Relaxed structures from a DFT study of Hf on Al's site at the 1/2⟨110⟩ 60° dislocation in Al (Fm-3m)

They can include metastable forms and reference structures, such as a clean host or a free molecule. Learned potentials proposed many of the starting structures, and made any amorphous part.

The defect in the dipole's cell (Al629Hf), relaxed in PBEsol with the first 426 atoms held:
630
Lattice="43.3893 0 -0.7098 1.2841 27.7781 0.7352 0 0 8.5178" pbc="T T T"
Al 42.283 10.453 -0.291
Al 39.009 12.646 -0.262
Al 40.767 8.048 -0.192
Al 37.442 10.248 -0.186
Al 34.174 12.468 -0.155
Al 39.254 5.678 -0.104
Al 26.018 7.792 -0.125
Al 30.944 7.769 -0.119
Al 21.109 7.94 -0.125
Al 35.867 7.873 -0.133
Al 27.684 10.086 -0.096
Al 32.569 10.109 -0.125
Al 22.811 10.21 -0.08
Al 29.326 12.398 -0.084
Al 41.154 1.187 -0.003
Al 42.734 3.523 -0.03
Al 24.48 12.485 -0.044
Al 2.209 8.272 0.344
Al 3.698 10.674 0.251
Al 0.896 5.864 0.652
Al 2.873 1.386 0.794
Al 4.491 3.717 0.83
Al 44.328 24.488 0.819
Al 42.745 22.14 0.854
Al 8.019 1.49 0.991
Al 42.991 15.171 1.014
Al 18.273 1.177 1.109
Al 13.153 1.408 1.09
Al 9.747 3.768 1.118
Al 6.125 5.994 1.135
Al 41.42 12.756 1.096
Al 20.053 3.373 1.179
Al 14.944 3.61 1.175
Al 21.814 5.596 1.242
Al 43.195 8.152 1.166
Al 39.868 10.345 1.187
Al 36.594 12.546 1.214
Al 36.758 5.592 1.316
Al 16.768 5.804 1.251
Al 41.759 5.77 1.322
Al 11.492 6.012 1.274
Al 28.48 7.762 1.299
Al 33.406 7.808 1.298
Al 23.559 7.853 1.292
Al 18.676 8.045 1.302
Al 38.322 7.954 1.264
Al 13.914 8.303 1.338
Al 25.244 10.131 1.331
Al 30.127 10.079 1.312
Al 35.008 10.167 1.269
Al 31.75 12.417 1.305
Al 40.196 3.424 1.367
Al 9.278 8.399 1.398
Al 20.391 10.314 1.353
Al 15.6 10.571 1.396
Al 26.9 12.42 1.358
Al 22.07 12.585 1.393
Al 17.28 12.84 1.433
Al 23.725 14.857 1.426
Al 10.841 10.766 1.463
Al 12.485 13.056 1.479
Al 18.94 15.113 1.468
Al 14.131 15.335 1.505
Al 9.285 15.421 1.545
Al 20.624 17.385 1.509
Al 15.8 17.611 1.541
Al 2.543 26.828 1.519
Al 4.59 8.361 1.597
Al 6.091 10.733 1.584
Al 7.673 13.087 1.55
Al 4.438 15.35 1.617
Al 1.169 17.57 1.647
Al 6.042 17.709 1.586
Al 10.927 17.733 1.557
Al 2.744 19.945 1.594
Al 17.502 19.881 1.586
Al 12.593 20.028 1.586
Al 7.667 20.05 1.58
Al 19.306 22.127 1.638
Al 4.342 22.299 1.57
Al 14.298 22.302 1.631
Al 9.317 22.37 1.6
Al 5.97 24.639 1.578
Al 7.621 26.969 1.622
Al 2.851 12.971 1.67
Al 16.026 24.549 1.694
Al 10.992 24.67 1.651
Al 12.698 26.944 1.728
Al 1.298 10.569 1.763
Al 17.784 26.762 1.766
Al 1.9 3.621 2.147
Al 0.314 1.288 2.159
Al 3.465 5.945 2.217
Al 43.389 26.731 2.198
Al 5.437 1.463 2.298
Al 43.678 19.864 2.326
Al 7.12 3.751 2.441
Al 43.83 12.869 2.449
Al 42.132 17.473 2.403
Al 15.714 1.298 2.523
Al 10.59 1.477 2.476
Al 42.283 10.453 2.548
Al 40.58 15.061 2.495
Al 17.508 3.488 2.596
Al 12.357 3.721 2.583
Al 40.767 8.048 2.648
Al 39.009 12.646 2.577
Al 19.304 5.694 2.663
Al 39.254 5.678 2.736
Al 14.176 5.92 2.684
Al 8.78 6.023 2.666
Al 26.018 7.792 2.714
Al 30.943 7.769 2.72
Al 21.109 7.94 2.714
Al 35.867 7.873 2.706
Al 16.274 8.166 2.736
Al 27.684 10.086 2.743
Al 32.569 10.109 2.714
Al 37.442 10.248 2.653
Al 34.174 12.468 2.684
Al 41.154 1.187 2.837
Al 42.734 3.523 2.809
Al 11.592 8.408 2.785
Al 22.811 10.21 2.76
Al 17.988 10.436 2.791
Al 13.221 10.698 2.846
Al 29.326 12.398 2.756
Al 24.48 12.485 2.796
Al 19.672 12.708 2.832
Al 6.946 8.365 2.88
Al 8.466 10.761 2.934
Al 14.886 12.964 2.875
Al 10.078 13.096 2.929
Al 21.332 14.981 2.868
Al 16.541 15.235 2.907
Al 11.711 15.399 2.942
Al 18.22 17.507 2.947
Al 5.264 13.044 3.023
Al 6.861 15.402 2.995
Al 3.602 17.651 3.031
Al 8.484 17.739 2.988
Al 13.367 17.689 2.969
Al 19.935 19.776 2.998
Al 5.204 20.01 3.003
Al 15.051 19.967 3.008
Al 10.131 20.057 3.002
Al 1.852 22.226 2.984
Al 6.83 22.35 3.002
Al 11.806 22.353 3.037
Al 3.457 24.572 2.968
Al 8.481 24.676 3.034
Al 5.082 26.911 2.983
Al 3.698 10.674 3.091
Al 2.017 15.271 3.087
Al 16.796 22.224 3.058
Al 18.557 24.448 3.121
Al 13.506 24.626 3.097
Al 10.161 26.978 3.105
Al 2.209 8.272 3.184
Al 20.337 26.644 3.191
Al 15.237 26.868 3.173
Al 0.896 5.864 3.491
Al 2.873 1.386 3.633
Al 4.491 3.717 3.669
Al 42.745 22.14 3.694
Al 44.328 24.488 3.658
Al 8.019 1.49 3.83
Al 18.273 1.177 3.948
Al 13.153 1.408 3.929
Al 41.42 12.756 3.935
Al 42.991 15.171 3.853
Al 20.053 3.373 4.018
Al 14.944 3.61 4.014
Al 9.747 3.768 3.958
Al 6.125 5.994 3.974
Al 43.195 8.152 4.005
Al 39.868 10.345 4.027
Al 21.814 5.596 4.082
Al 16.768 5.804 4.09
Al 11.492 6.012 4.114
Al 28.48 7.762 4.138
Al 33.406 7.808 4.137
Al 23.559 7.853 4.131
Al 18.676 8.045 4.142
Al 38.322 7.954 4.104
Al 35.008 10.167 4.108
Al 31.75 12.417 4.145
Al 36.594 12.546 4.053
Al 40.196 3.424 4.206
Al 36.758 5.592 4.155
Al 41.759 5.77 4.161
Al 13.914 8.303 4.177
Al 9.278 8.399 4.238
Al 25.244 10.131 4.17
Al 30.127 10.079 4.152
Al 20.391 10.314 4.192
Al 15.6 10.571 4.235
Al 26.9 12.42 4.197
Al 22.07 12.585 4.233
Al 10.841 10.766 4.302
Al 17.28 12.84 4.272
Al 12.485 13.056 4.318
Al 23.725 14.857 4.265
Al 18.94 15.113 4.308
Al 14.131 15.335 4.344
Al 20.624 17.385 4.349
Al 4.59 8.361 4.436
Al 6.091 10.733 4.423
Al 7.673 13.087 4.389
Al 9.285 15.421 4.384
Al 15.8 17.611 4.38
Al 6.042 17.709 4.425
Al 10.927 17.733 4.397
Al 2.744 19.945 4.433
Al 17.502 19.881 4.426
Al 12.593 20.028 4.425
Al 7.667 20.05 4.419
Al 4.342 22.299 4.409
Al 9.317 22.37 4.44
Al 5.97 24.639 4.417
Al 2.543 26.828 4.358
Al 2.851 12.971 4.509
Al 4.438 15.35 4.456
Al 1.169 17.57 4.487
Al 19.306 22.127 4.477
Al 14.298 22.302 4.47
Al 16.026 24.549 4.533
Al 10.992 24.67 4.49
Al 7.621 26.969 4.461
Al 1.298 10.569 4.602
Al 17.784 26.762 4.605
Al 12.698 26.944 4.567
Al 0.314 1.288 4.998
Al 1.9 3.621 4.986
Al 43.389 26.731 5.037
Al 5.437 1.463 5.137
Al 3.465 5.945 5.056
Al 42.132 17.473 5.243
Al 43.678 19.864 5.165
Al 10.59 1.477 5.316
Al 7.12 3.751 5.281
Al 43.83 12.869 5.289
Al 40.58 15.061 5.334
Al 15.714 1.298 5.362
Al 17.508 3.488 5.436
Al 12.357 3.721 5.422
Al 42.283 10.453 5.387
Al 39.009 12.646 5.417
Al 19.304 5.694 5.502
Al 14.176 5.92 5.523
Al 8.78 6.023 5.506
Al 35.867 7.873 5.545
Al 40.767 8.048 5.487
Al 37.442 10.248 5.493
Al 34.174 12.468 5.523
Al 42.734 3.523 5.648
Al 39.254 5.678 5.575
Al 26.018 7.792 5.553
Al 30.944 7.769 5.56
Al 21.109 7.94 5.553
Al 16.274 8.166 5.576
Al 11.592 8.408 5.624
Al 27.684 10.086 5.582
Al 32.569 10.109 5.554
Al 22.811 10.21 5.599
Al 17.988 10.436 5.63
Al 29.326 12.398 5.595
Al 24.48 12.485 5.635
Al 41.154 1.187 5.676
Al 6.946 8.365 5.72
Al 13.221 10.698 5.685
Al 19.672 12.708 5.671
Al 14.886 12.964 5.714
Al 21.332 14.981 5.707
Al 16.541 15.235 5.746
Al 8.466 10.761 5.773
Al 10.078 13.096 5.768
Al 6.861 15.402 5.835
Al 11.711 15.399 5.781
Al 18.22 17.507 5.787
Al 8.484 17.739 5.827
Al 13.367 17.689 5.809
Al 19.935 19.776 5.837
Al 5.204 20.01 5.842
Al 15.051 19.967 5.847
Al 10.131 20.057 5.841
Al 1.852 22.226 5.823
Al 6.83 22.35 5.841
Al 3.457 24.572 5.807
Al 5.082 26.911 5.823
Al 3.698 10.674 5.93
Al 5.264 13.044 5.863
Al 2.017 15.271 5.926
Al 3.602 17.651 5.871
Al 16.796 22.224 5.897
Al 11.806 22.353 5.877
Al 13.506 24.626 5.936
Al 8.481 24.676 5.873
Al 10.161 26.978 5.945
Al 2.209 8.272 6.023
Al 18.557 24.448 5.96
Al 20.337 26.644 6.031
Al 15.237 26.868 6.012
Al 0.896 5.864 6.33
Al 2.873 1.386 6.472
Al 4.491 3.717 6.508
Al 42.745 22.14 6.533
Al 44.328 24.488 6.497
Al 8.019 1.49 6.669
Al 42.991 15.171 6.692
Al 18.273 1.177 6.787
Al 13.153 1.408 6.769
Al 9.747 3.768 6.797
Al 6.125 5.994 6.814
Al 43.195 8.152 6.845
Al 41.42 12.756 6.775
Al 20.053 3.373 6.858
Al 14.944 3.61 6.853
Al 21.814 5.596 6.921
Al 16.768 5.804 6.929
Al 38.322 7.954 6.943
Al 35.008 10.167 6.948
Al 39.868 10.345 6.866
Al 36.594 12.546 6.893
Al 40.196 3.424 7.046
Al 36.758 5.592 6.995
Al 41.759 5.77 7
Al 11.493 6.012 6.953
Al 28.48 7.762 6.977
Al 33.406 7.808 6.976
Al 23.559 7.853 6.971
Al 18.676 8.045 6.981
Al 13.914 8.303 7.016
Al 25.244 10.131 7.01
Al 30.127 10.079 6.991
Al 20.391 10.314 7.032
Al 26.9 12.42 7.037
Al 31.75 12.417 6.984
Al 9.278 8.399 7.077
Al 15.6 10.571 7.074
Al 10.841 10.766 7.142
Al 22.07 12.585 7.072
Al 17.28 12.84 7.112
Al 23.725 14.857 7.105
Al 18.94 15.113 7.147
Al 7.673 13.087 7.228
Al 12.485 13.056 7.157
Al 14.131 15.335 7.183
Al 9.285 15.421 7.223
Al 20.624 17.385 7.188
Al 15.8 17.611 7.219
Al 10.927 17.733 7.236
Al 4.342 22.299 7.248
Al 2.543 26.828 7.197
Al 4.59 8.361 7.275
Al 6.091 10.733 7.262
Al 2.851 12.971 7.348
Al 4.438 15.35 7.295
Al 1.169 17.57 7.326
Al 6.042 17.709 7.265
Al 2.744 19.945 7.273
Al 17.502 19.881 7.265
Al 12.593 20.028 7.264
Al 7.667 20.05 7.258
Al 19.306 22.127 7.316
Al 14.298 22.302 7.31
Al 9.317 22.37 7.279
Al 5.97 24.639 7.256
Al 10.992 24.67 7.33
Al 7.621 26.969 7.301
Al 1.298 10.569 7.442
Al 16.026 24.549 7.372
Al 17.784 26.762 7.445
Al 12.698 26.944 7.406
Al 0.314 1.288 7.838
Al 1.9 3.621 7.826
Al 3.465 5.945 7.895
Al 43.389 26.731 7.876
Al 5.437 1.463 7.977
Al 43.678 19.864 8.005
Al 7.12 3.751 8.12
Al 43.83 12.869 8.128
Al 42.132 17.473 8.082
Al 15.714 1.298 8.202
Al 10.59 1.477 8.155
Al 40.58 15.061 8.174
Al 17.508 3.488 8.275
Al 12.357 3.721 8.262
Al 19.304 5.694 8.341
Al 8.78 6.023 8.345
Al 14.176 5.92 8.362
Al 16.274 8.166 8.415
Al 11.592 8.408 8.464
Al 17.988 10.436 8.47
Al 13.221 10.698 8.524
Al 19.672 12.708 8.511
Al 21.332 14.981 8.546
Al 6.946 8.365 8.559
Al 8.466 10.761 8.613
Al 14.886 12.964 8.553
Al 10.078 13.096 8.607
Al 16.541 15.235 8.586
Al 11.711 15.399 8.621
Al 18.22 17.507 8.626
Al 13.367 17.689 8.648
Al 3.457 24.572 8.647
Al 5.264 13.044 8.702
Al 6.861 15.402 8.674
Al 3.602 17.651 8.71
Al 8.484 17.739 8.667
Al 19.935 19.776 8.677
Al 5.204 20.01 8.681
Al 15.051 19.967 8.687
Al 10.131 20.057 8.68
Al 1.852 22.226 8.663
Al 16.796 22.224 8.737
Al 6.83 22.35 8.681
Al 11.806 22.353 8.716
Al 8.481 24.676 8.713
Al 5.082 26.911 8.662
Al 2.017 15.271 8.766
Al 18.557 24.448 8.8
Al 13.506 24.626 8.776
Al 10.161 26.978 8.784
Al 20.337 26.644 8.87
Al 15.237 26.868 8.852
Al 25.898 0.887 -0.26
Al 20.825 1.058 -0.303
Al 30.994 0.853 -0.156
Al 27.62 3.148 -0.186
Al 22.582 3.273 -0.232
Al 24.313 5.518 -0.17
Al 36.072 0.989 -0.065
Al 32.641 3.184 -0.122
Al 37.672 3.328 -0.07
Al 29.292 5.448 -0.14
Al 34.266 5.521 -0.111
Al 30.938 14.733 -0.088
Al 26.128 14.765 -0.018
Al 29.333 19.428 0.07
Al 27.153 21.813 0.195
Al 28.841 24.083 0.349
Al 23.671 24.207 0.284
Al 32.593 21.769 0.409
Al 25.446 26.422 0.374
Al 30.587 26.329 0.497
Al 34.078 24.11 0.604
Al 35.712 26.427 0.664
Al 37.719 21.957 0.823
Al 39.266 24.299 0.778
Al 40.848 26.633 0.75
Al 41.232 19.772 0.944
Al 39.716 17.366 1.045
Al 23.371 0.955 1.132
Al 38.172 14.949 1.143
Al 36.395 19.555 1.125
Al 28.452 0.839 1.205
Al 25.105 3.194 1.206
Al 34.916 17.137 1.211
Al 33.546 0.927 1.317
Al 30.127 3.146 1.265
Al 35.159 3.251 1.326
Al 26.805 5.468 1.263
Al 31.778 5.469 1.296
Al 33.349 14.767 1.278
Al 38.613 1.087 1.392
Al 28.533 14.721 1.371
Al 30.144 17.058 1.366
Al 31.666 19.44 1.423
Al 25.389 17.122 1.456
Al 27.014 19.415 1.515
Al 29.928 21.835 1.532
Al 22.335 19.654 1.565
Al 24.431 21.9 1.613
Al 26.242 24.104 1.719
Al 21.105 24.333 1.703
Al 28.026 26.345 1.835
Al 22.897 26.52 1.78
Al 31.535 24.097 1.932
Al 33.203 26.4 2.019
Al 35.121 21.894 2.07
Al 38.299 26.532 2.138
Al 36.715 24.199 2.164
Al 41.802 24.394 2.223
Al 40.241 22.049 2.271
Al 38.8 19.669 2.425
Al 20.824 1.058 2.535
Al 37.314 17.25 2.54
Al 25.92 0.874 2.577
Al 22.583 3.271 2.606
Al 35.761 14.846 2.632
Al 31.006 0.877 2.685
Al 27.619 3.151 2.654
Al 32.645 3.191 2.721
Al 24.31 5.52 2.669
Al 29.295 5.45 2.7
Al 34.268 5.52 2.728
Al 32.522 17.074 2.717
Al 34.023 19.453 2.715
Al 36.074 0.994 2.777
Al 37.674 3.33 2.77
Al 30.937 14.729 2.751
Al 26.127 14.764 2.82
Al 27.771 17.059 2.84
Al 23.011 17.25 2.904
Al 29.33 19.438 2.885
Al 24.699 19.522 2.965
Al 27.108 21.811 3.02
Al 21.848 22.02 3.05
Al 23.672 24.212 3.127
Al 32.499 21.817 3.225
Al 28.873 24.049 3.188
Al 25.462 26.415 3.211
Al 30.63 26.342 3.338
Al 34.116 24.138 3.447
Al 35.754 26.447 3.506
Al 39.26 24.295 3.619
Al 40.841 26.629 3.592
Al 37.708 21.953 3.658
Al 41.234 19.769 3.783
Al 39.72 17.365 3.883
Al 28.453 0.842 4.042
Al 23.372 0.954 3.967
Al 25.105 3.197 4.041
Al 38.173 14.949 3.982
Al 34.915 17.14 4.049
Al 36.402 19.545 3.965
Al 30.126 3.147 4.108
Al 26.804 5.468 4.102
Al 31.778 5.471 4.138
Al 33.348 14.77 4.117
Al 33.539 0.923 4.156
Al 38.614 1.086 4.232
Al 35.157 3.25 4.171
Al 28.533 14.723 4.209
Al 30.143 17.056 4.202
Al 25.389 17.126 4.294
Al 31.661 19.444 4.262
Al 27.019 19.418 4.36
Al 22.337 19.656 4.402
Al 29.786 21.772 4.389
Al 24.434 21.899 4.457
Al 21.103 24.333 4.544
Al 26.251 24.101 4.556
Al 22.897 26.52 4.617
Al 31.504 24.054 4.719
Al 28.039 26.334 4.673
Al 33.183 26.372 4.847
Al 35.122 21.883 4.897
Al 36.715 24.194 5.004
Al 38.297 26.53 4.982
Al 40.24 22.051 5.104
Al 41.801 24.393 5.063
Al 38.808 19.664 5.263
Al 25.899 0.888 5.409
Al 20.825 1.058 5.374
Al 22.581 3.274 5.444
Al 37.314 17.244 5.374
Al 30.996 0.854 5.517
Al 27.622 3.148 5.49
Al 29.293 5.449 5.541
Al 24.313 5.518 5.508
Al 35.762 14.843 5.471
Al 34.024 19.454 5.548
Al 36.069 0.987 5.62
Al 32.641 3.185 5.564
Al 37.672 3.327 5.609
Al 34.268 5.522 5.569
Al 30.938 14.732 5.59
Al 32.523 17.08 5.554
Al 26.127 14.765 5.66
Al 27.768 17.049 5.677
Al 23.012 17.25 5.745
Al 29.333 19.41 5.734
Al 24.691 19.516 5.803
Al 27.145 21.822 5.87
Al 21.844 22.014 5.891
Al 32.495 21.787 6.041
Al 28.907 24.062 6.029
Al 23.666 24.205 5.969
Al 25.451 26.417 6.048
Al 30.602 26.332 6.171
Al 34.104 24.09 6.292
Al 35.708 26.425 6.341
Al 40.846 26.632 6.433
Al 37.73 21.948 6.493
Al 39.263 24.3 6.459
Al 41.233 19.771 6.623
Al 39.717 17.364 6.722
Al 23.361 0.962 6.809
Al 38.171 14.95 6.822
Al 36.415 19.531 6.795
Al 28.44 0.837 6.88
Al 30.127 3.134 6.945
Al 25.102 3.197 6.883
Al 26.805 5.467 6.942
Al 34.912 17.134 6.885
Al 33.533 0.911 6.994
Al 35.155 3.246 7.007
Al 31.778 5.468 6.976
Al 28.532 14.718 7.049
Al 33.347 14.773 6.956
Al 30.138 17.05 7.045
Al 38.611 1.082 7.07
Al 25.39 17.125 7.136
Al 31.661 19.396 7.097
Al 27.012 19.412 7.195
Al 22.334 19.654 7.242
Al 29.761 21.738 7.245
Al 24.487 21.908 7.296
Al 26.291 24.116 7.397
Al 21.101 24.334 7.384
Al 27.991 26.375 7.505
Al 22.899 26.52 7.458
Hf 31.473 23.986 7.589
Al 33.143 26.359 7.682
Al 35.206 21.847 7.76
Al 36.681 24.191 7.837
Al 38.273 26.52 7.818
Al 40.236 22.051 7.945
Al 41.804 24.393 7.901
Al 38.81 19.663 8.105
Al 37.31 17.251 8.217
Al 35.763 14.843 8.31
Al 32.522 17.077 8.402
Al 34.023 19.446 8.376
Al 27.77 17.051 8.518
Al 23.011 17.249 8.584
Al 24.689 19.516 8.642
Al 21.845 22.015 8.726
